Relaxed crystal structures

Al2Si (P-3m1), relaxed in r2SCAN:
{"group": "P-3m1", "cell": {"a": 2.811, "c": 6.633}, "sites": [["Al", "2d", "1/3", "2/3", 0.3276], ["Si", "1a", 0, 0, 0]]}

Al2Si (Pmma), relaxed in r2SCAN:
{"group": "Pmma", "cell": {"a": 3.918, "b": 3.945, "c": 87.778}, "sites": [["Si", "2e", 0.25, 0, 0.0077], ["Si", "2f", 0.25, 0.5, 0.0229], ["Si", "2f", 0.75, 0.5, 0.0382], ["Si", "2e", 0.75, 0, 0.0534], ["Si", "2e", 0.25, 0, 0.0687], ["Si", "2f", 0.25, 0.5, 0.0839], ["Si", "2f", 0.75, 0.5, 0.0992], ["Si", "2e", 0.75, 0, 0.1144], ["Si", "2e", 0.25, 0, 0.1297], ["Si", "2f", 0.25, 0.5, 0.1449], ["Si", "2f", 0.75, 0.5, 0.1602], ["Si", "2e", 0.75, 0, 0.1754], ["Si", "2e", 0.25, 0, 0.1916], ["Al", "2f", 0.25, 0.5, 0.2104], ["Al", "2e", 0.75, 0, 0.2127], ["Al", "2e", 0.25, 0, 0.2353], ["Al", "2f", 0.75, 0.5, 0.2343], ["Al", "2f", 0.25, 0.5, 0.2578], ["Al", "2e", 0.75, 0, 0.2579], ["Al", "2e", 0.25, 0, 0.281], ["Al", "2f", 0.75, 0.5, 0.2808], ["Al", "2f", 0.25, 0.5, 0.304], ["Al", "2e", 0.75, 0, 0.304], ["Al", "2e", 0.25, 0, 0.3271], ["Al", "2f", 0.75, 0.5, 0.327], ["Al", "2f", 0.25, 0.5, 0.3501], ["Al", "2e", 0.75, 0, 0.3501], ["Al", "2e", 0.25, 0, 0.3732], ["Al", "2f", 0.75, 0.5, 0.3731], ["Al", "2f", 0.25, 0.5, 0.3962], ["Al", "2e", 0.75, 0, 0.3963], ["Al", "2e", 0.25, 0, 0.4193], ["Al", "2f", 0.75, 0.5, 0.4193], ["Al", "2f", 0.25, 0.5, 0.4423], ["Al", "2e", 0.75, 0, 0.4423], ["Al", "2e", 0.25, 0, 0.4654], ["Al", "2f", 0.75, 0.5, 0.4654], ["Al", "2f", 0.25, 0.5, 0.4885], ["Al", "2e", 0.75, 0, 0.4885]]}

Al2Si (P21/m), relaxed in r2SCAN:
{"group": "P2_1/m", "cell": {"a": 5.591, "b": 3.901, "c": 62.847, "beta": 90.83}, "sites": [["Si", "2e", 0.1237, 0.25, -0.0001], ["Si", "2e", 0.3813, 0.25, 0.0303], ["Si", "2e", 0.6287, 0.75, 0.0304], ["Si", "2e", 0.1336, 0.25, 0.0606], ["Si", "2e", 0.8863, 0.75, 0.0608], ["Si", "2e", 0.3914, 0.25, 0.0909], ["Si", "2e", 0.6387, 0.75, 0.0912], ["Si", "2e", 0.1429, 0.25, 0.1211], ["Si", "2e", 0.8966, 0.75, 0.1216], ["Si", "2e", 0.4057, 0.25, 0.1508], ["Si", "2e", 0.648, 0.75, 0.152], ["Si", "2e", 0.1518, 0.25, 0.1805], ["Si", "2e", 0.8949, 0.75, 0.1829], ["Al", "2e", 0.3336, 0.25, 0.2165], ["Al", "2e", 0.8193, 0.25, 0.2136], ["Al", "2e", 0.069, 0.75, 0.2382], ["Al", "2e", 0.5727, 0.75, 0.2381], ["Al", "2e", 0.3241, 0.25, 0.2614], ["Al", "2e", 0.8242, 0.25, 0.2613], ["Al", "2e", 0.0774, 0.75, 0.2838], ["Al", "2e", 0.5772, 0.75, 0.2839], ["Al", "2e", 0.3327, 0.25, 0.3065], ["Al", "2e", 0.8335, 0.25, 0.3065], ["Al", "2e", 0.0886, 0.75, 0.3294], ["Al", "2e", 0.5891, 0.75, 0.3293], ["Al", "2e", 0.3449, 0.25, 0.3523], ["Al", "2e", 0.8446, 0.25, 0.3522], ["Al", "2e", 0.0997, 0.75, 0.3749], ["Al", "2e", 0.6002, 0.75, 0.375], ["Al", "2e", 0.3545, 0.25, 0.3977], ["Al", "2e", 0.8549, 0.25, 0.3977], ["Al", "2e", 0.1093, 0.75, 0.4204], ["Al", "2e", 0.6088, 0.75, 0.4203], ["Al", "2e", 0.3633, 0.25, 0.4432], ["Al", "2e", 0.8634, 0.25, 0.4431], ["Al", "2e", 0.1176, 0.75, 0.4659], ["Al", "2e", 0.6183, 0.75, 0.466], ["Al", "2e", 0.3726, 0.25, 0.4887], ["Al", "2e", 0.8727, 0.25, 0.4887]]}

Al2Si (P21/m), no spin, relaxed in r2SCAN:
{"group": "P2_1/m", "cell": {"a": 5.621, "b": 3.848, "c": 24.829, "beta": 91.95}, "sites": [["Si", "2e", 0.1232, 0.25, -0.0012], ["Si", "2e", 0.391, 0.25, 0.0743], ["Si", "2e", 0.6353, 0.75, 0.0779], ["Si", "2e", 0.146, 0.25, 0.1497], ["Si", "2e", 0.8882, 0.75, 0.1561], ["Al", "2e", 0.3394, 0.25, 0.2407], ["Al", "2e", 0.8237, 0.25, 0.2337], ["Al", "2e", 0.08, 0.75, 0.2964], ["Al", "2e", 0.5843, 0.75, 0.2964], ["Al", "2e", 0.3419, 0.25, 0.3552], ["Al", "2e", 0.8426, 0.25, 0.3555], ["Al", "2e", 0.1032, 0.75, 0.4126], ["Al", "2e", 0.603, 0.75, 0.4129], ["Al", "2e", 0.3676, 0.25, 0.471], ["Al", "2e", 0.8679, 0.25, 0.471]]}

Al2Si (Imma), relaxed in r2SCAN:
{"group": "Imma", "cell": {"a": 3.927, "b": 3.933, "c": 175.689}, "sites": [["Al", "4e", 0, 0.25, 0.1052], ["Al", "4e", 0, 0.25, 0.1289], ["Al", "4e", 0, 0.25, 0.152], ["Al", "4e", 0, 0.25, 0.1751], ["Al", "4e", 0, 0.25, 0.1981], ["Al", "4e", 0, 0.25, 0.2212], ["Al", "4e", 0, 0.25, 0.2442], ["Al", "4e", 0, 0.25, 0.2673], ["Al", "4e", 0, 0.25, 0.2904], ["Al", "4e", 0, 0.25, 0.3134], ["Al", "4e", 0, 0.25, 0.3364], ["Al", "4e", 0, 0.25, 0.3595], ["Al", "4e", 0, 0.25, 0.3824], ["Al", "4e", 0, 0.25, 0.6063], ["Al", "4e", 0, 0.25, 0.6289], ["Al", "4e", 0, 0.25, 0.652], ["Al", "4e", 0, 0.25, 0.6751], ["Al", "4e", 0, 0.25, 0.6981], ["Al", "4e", 0, 0.25, 0.7212], ["Al", "4e", 0, 0.25, 0.7442], ["Al", "4e", 0, 0.25, 0.7673], ["Al", "4e", 0, 0.25, 0.7903], ["Al", "4e", 0, 0.25, 0.8134], ["Al", "4e", 0, 0.25, 0.8365], ["Al", "4e", 0, 0.25, 0.8596], ["Al", "4e", 0, 0.25, 0.8829], ["Si", "4e", 0, 0.25, 0.0114], ["Si", "4e", 0, 0.25, 0.042], ["Si", "4e", 0, 0.25, 0.0725], ["Si", "4e", 0, 0.25, 0.4042], ["Si", "4e", 0, 0.25, 0.4352], ["Si", "4e", 0, 0.25, 0.4657], ["Si", "4e", 0, 0.25, 0.4962], ["Si", "4e", 0, 0.25, 0.5267], ["Si", "4e", 0, 0.25, 0.5572], ["Si", "4e", 0, 0.25, 0.5877], ["Si", "4e", 0, 0.25, 0.9199], ["Si", "4e", 0, 0.25, 0.9504], ["Si", "4e", 0, 0.25, 0.9809]]}

Al2Si (P3), relaxed in r2SCAN:
{"group": "P3", "cell": {"a": 7.524, "c": 25.821}, "sites": [["Si", "1a", 0, 0, 0], ["Si", "3d", 0.4997, 0.0028, 0.0043], ["Si", "1b", "1/3", "2/3", 0.0363], ["Si", "3d", 0.8367, 0.67, 0.0376], ["Si", "1b", "1/3", "2/3", 0.129], ["Si", "3d", 0.8339, 0.6697, 0.1288], ["Si", "1c", "2/3", "1/3", 0.1579], ["Si", "3d", 0.1686, 0.3333, 0.1612], ["Si", "1c", "2/3", "1/3", 0.2485], ["Si", "3d", 0.1726, 0.3329, 0.2531], ["Si", "1a", 0, 0, 0.2892], ["Si", "3d", 0.495, 0.0047, 0.2841], ["Al", "3d", 0.4774, 0.0853, 0.3769], ["Al", "3d", 0.192, 0.2339, 0.3765], ["Al", "1c", "2/3", "1/3", 0.4653], ["Al", "3d", 0.8088, 0.7631, 0.4652], ["Al", "3d", 0.5223, 0.9005, 0.4637], ["Al", "1a", 0, 0, 0.5539], ["Al", "3d", 0.1418, 0.4283, 0.5544], ["Al", "3d", 0.8578, 0.571, 0.554], ["Al", "1b", "1/3", "2/3", 0.6435], ["Al", "3d", 0.476, 0.095, 0.6431], ["Al", "3d", 0.1901, 0.237, 0.6431], ["Al", "1c", "2/3", "1/3", 0.7324], ["Al", "3d", 0.8104, 0.7627, 0.7325], ["Al", "3d", 0.5242, 0.9056, 0.7326], ["Al", "1a", 0, 0, 0.8225], ["Al", "3d", 0.1433, 0.4293, 0.8217], ["Al", "3d", 0.8581, 0.5711, 0.8216], ["Al", "1b", "1/3", "2/3", 0.9115], ["Al", "3d", 0.4773, 0.0933, 0.9112], ["Al", "3d", 0.1872, 0.2346, 0.9111]]}

Al2Si (Cmcm), relaxed in r2SCAN:
{"group": "Cmcm", "cell": {"a": 3.951, "b": 177.04, "c": 3.932}, "sites": [["Si", "4c", 0, 0.0038, 0.25], ["Si", "4c", 0.5, 0.0113, 0.25], ["Si", "4c", 0.5, 0.0189, 0.75], ["Si", "4c", 0, 0.0264, 0.75], ["Si", "4c", 0, 0.034, 0.25], ["Si", "4c", 0.5, 0.0415, 0.25], ["Si", "4c", 0.5, 0.0491, 0.75], ["Si", "4c", 0, 0.0566, 0.75], ["Si", "4c", 0, 0.0642, 0.25], ["Si", "4c", 0.5, 0.0717, 0.25], ["Si", "4c", 0.5, 0.0793, 0.75], ["Si", "4c", 0, 0.0869, 0.75], ["Si", "4c", 0, 0.0944, 0.25], ["Al", "4c", 0.5, 0.1026, 0.25], ["Al", "4c", 0, 0.1135, 0.25], ["Al", "4c", 0.5, 0.1134, 0.75], ["Al", "4c", 0.5, 0.1252, 0.25], ["Al", "4c", 0, 0.1248, 0.75], ["Al", "4c", 0, 0.1364, 0.25], ["Al", "4c", 0.5, 0.1364, 0.75], ["Al", "4c", 0.5, 0.1478, 0.25], ["Al", "4c", 0, 0.1477, 0.75], ["Al", "4c", 0, 0.1591, 0.25], ["Al", "4c", 0.5, 0.1591, 0.75], ["Al", "4c", 0.5, 0.1705, 0.25], ["Al", "4c", 0, 0.1705, 0.75], ["Al", "4c", 0, 0.1818, 0.25], ["Al", "4c", 0.5, 0.1818, 0.75], ["Al", "4c", 0.5, 0.1932, 0.25], ["Al", "4c", 0, 0.1932, 0.75], ["Al", "4c", 0, 0.2046, 0.25], ["Al", "4c", 0.5, 0.2046, 0.75], ["Al", "4c", 0.5, 0.2159, 0.25], ["Al", "4c", 0, 0.2159, 0.75], ["Al", "4c", 0, 0.2273, 0.25], ["Al", "4c", 0.5, 0.2273, 0.75], ["Al", "4c", 0.5, 0.2386, 0.25], ["Al", "4c", 0, 0.2386, 0.75], ["Al", "4c", 0, 0.25, 0.25]]}

Al2Si (Cmcm), relaxed in r2SCAN:
{"group": "Cmcm", "cell": {"a": 3.939, "b": 173.347, "c": 3.932}, "sites": [["Si", "4c", 0, 0.0039, 0.25], ["Si", "4c", 0.5, 0.0116, 0.25], ["Si", "4c", 0.5, 0.0193, 0.75], ["Si", "4c", 0, 0.027, 0.75], ["Si", "4c", 0, 0.0347, 0.25], ["Si", "4c", 0.5, 0.0425, 0.25], ["Si", "4c", 0.5, 0.0502, 0.75], ["Si", "4c", 0, 0.0579, 0.75], ["Si", "4c", 0, 0.0656, 0.25], ["Si", "4c", 0.5, 0.0733, 0.25], ["Si", "4c", 0.5, 0.081, 0.75], ["Si", "4c", 0, 0.0891, 0.75], ["Si", "4c", 0, 0.0983, 0.25], ["Al", "4c", 0.5, 0.0994, 0.75], ["Al", "4c", 0.5, 0.1102, 0.25], ["Al", "4c", 0, 0.1108, 0.75], ["Al", "4c", 0, 0.122, 0.25], ["Al", "4c", 0.5, 0.1222, 0.75], ["Al", "4c", 0.5, 0.1337, 0.25], ["Al", "4c", 0, 0.1338, 0.75], ["Al", "4c", 0, 0.1454, 0.25], ["Al", "4c", 0.5, 0.1455, 0.75], ["Al", "4c", 0.5, 0.1571, 0.25], ["Al", "4c", 0, 0.1571, 0.75], ["Al", "4c", 0, 0.1687, 0.25], ["Al", "4c", 0.5, 0.1687, 0.75], ["Al", "4c", 0.5, 0.1803, 0.25], ["Al", "4c", 0, 0.1803, 0.75], ["Al", "4c", 0, 0.192, 0.25], ["Al", "4c", 0.5, 0.192, 0.75], ["Al", "4c", 0.5, 0.2036, 0.25], ["Al", "4c", 0, 0.2036, 0.75], ["Al", "4c", 0, 0.2152, 0.25], ["Al", "4c", 0.5, 0.2152, 0.75], ["Al", "4c", 0.5, 0.2268, 0.25], ["Al", "4c", 0, 0.2268, 0.75], ["Al", "4c", 0, 0.2384, 0.25], ["Al", "4c", 0.5, 0.2384, 0.75], ["Al", "4c", 0.5, 0.25, 0.25]]}

Al2Si (P4/mmm), relaxed in r2SCAN:
{"group": "P4/mmm", "cell": {"a": 3.853, "c": 3.622}, "sites": [["Al", "2e", 0, 0.5, 0.5], ["Si", "1a", 0, 0, 0]]}

Al2Si (P21/m), relaxed in r2SCAN:
{"group": "P2_1/m", "cell": {"a": 6.488, "b": 3.917, "c": 50.268, "beta": 91.17}, "sites": [["Si", "2e", 0.2522, 0.25, 0.0242], ["Si", "2e", 0.7554, 0.75, 0.0227], ["Si", "2e", 0.5967, 0.25, 0.0384], ["Si", "2e", 0.0916, 0.75, 0.0399], ["Si", "2e", 0.605, 0.25, 0.0852], ["Si", "2e", 0.0981, 0.75, 0.087], ["Si", "2e", 0.9394, 0.25, 0.1033], ["Si", "2e", 0.4442, 0.75, 0.1003], ["Si", "2e", 0.9434, 0.25, 0.1508], ["Si", "2e", 0.4539, 0.75, 0.1467], ["Si", "2e", 0.2941, 0.25, 0.1619], ["Si", "2e", 0.782, 0.75, 0.1669], ["Al", "2e", 0.3822, 0.25, 0.2092], ["Al", "2e", 0.7114, 0.75, 0.2164], ["Al", "2e", 0.0113, 0.25, 0.232], ["Al", "2e", 0.3064, 0.75, 0.2441], ["Al", "2e", 0.6159, 0.25, 0.2547], ["Al", "2e", 0.9106, 0.75, 0.268], ["Al", "2e", 0.211, 0.25, 0.2817], ["Al", "2e", 0.5161, 0.75, 0.2928], ["Al", "2e", 0.8171, 0.25, 0.3061], ["Al", "2e", 0.1198, 0.75, 0.3186], ["Al", "2e", 0.4251, 0.25, 0.3308], ["Al", "2e", 0.7268, 0.75, 0.3436], ["Al", "2e", 0.0283, 0.25, 0.3562], ["Al", "2e", 0.331, 0.75, 0.3683], ["Al", "2e", 0.6321, 0.25, 0.3811], ["Al", "2e", 0.9336, 0.75, 0.3935], ["Al", "2e", 0.236, 0.25, 0.406], ["Al", "2e", 0.5376, 0.75, 0.4186], ["Al", "2e", 0.8394, 0.25, 0.431], ["Al", "2e", 0.142, 0.75, 0.4435], ["Al", "2e", 0.4435, 0.25, 0.4562], ["Al", "2e", 0.746, 0.75, 0.4687], ["Al", "2e", 0.0476, 0.25, 0.4812], ["Al", "2e", 0.3489, 0.75, 0.4938]]}

Al2Si (Pmma), no spin, relaxed in r2SCAN:
{"group": "Pmma", "cell": {"a": 3.905, "b": 3.933, "c": 34.107}, "sites": [["Si", "2e", 0.25, 0, 0.0197], ["Si", "2f", 0.25, 0.5, 0.0589], ["Si", "2f", 0.75, 0.5, 0.0984], ["Si", "2e", 0.75, 0, 0.1376], ["Si", "2e", 0.25, 0, 0.1795], ["Al", "2f", 0.25, 0.5, 0.2278], ["Al", "2e", 0.75, 0, 0.2339], ["Al", "2e", 0.25, 0, 0.2921], ["Al", "2f", 0.75, 0.5, 0.2899], ["Al", "2f", 0.25, 0.5, 0.3505], ["Al", "2e", 0.75, 0, 0.351], ["Al", "2e", 0.25, 0, 0.4107], ["Al", "2f", 0.75, 0.5, 0.4103], ["Al", "2f", 0.25, 0.5, 0.47], ["Al", "2e", 0.75, 0, 0.4701]]}

Al2Si (Imma), relaxed in r2SCAN:
{"group": "Imma", "cell": {"a": 3.916, "b": 3.95, "c": 81.192}, "sites": [["Al", "4e", 0, 0.25, 0.112], ["Al", "4e", 0, 0.25, 0.1631], ["Al", "4e", 0, 0.25, 0.2127], ["Al", "4e", 0, 0.25, 0.2624], ["Al", "4e", 0, 0.25, 0.3122], ["Al", "4e", 0, 0.25, 0.3621], ["Al", "4e", 0, 0.25, 0.6145], ["Al", "4e", 0, 0.25, 0.6632], ["Al", "4e", 0, 0.25, 0.7128], ["Al", "4e", 0, 0.25, 0.7624], ["Al", "4e", 0, 0.25, 0.812], ["Al", "4e", 0, 0.25, 0.8612], ["Si", "4e", 0, 0.25, 0.0412], ["Si", "4e", 0, 0.25, 0.4423], ["Si", "4e", 0, 0.25, 0.5082], ["Si", "4e", 0, 0.25, 0.5741], ["Si", "4e", 0, 0.25, 0.9083], ["Si", "4e", 0, 0.25, 0.9752]]}
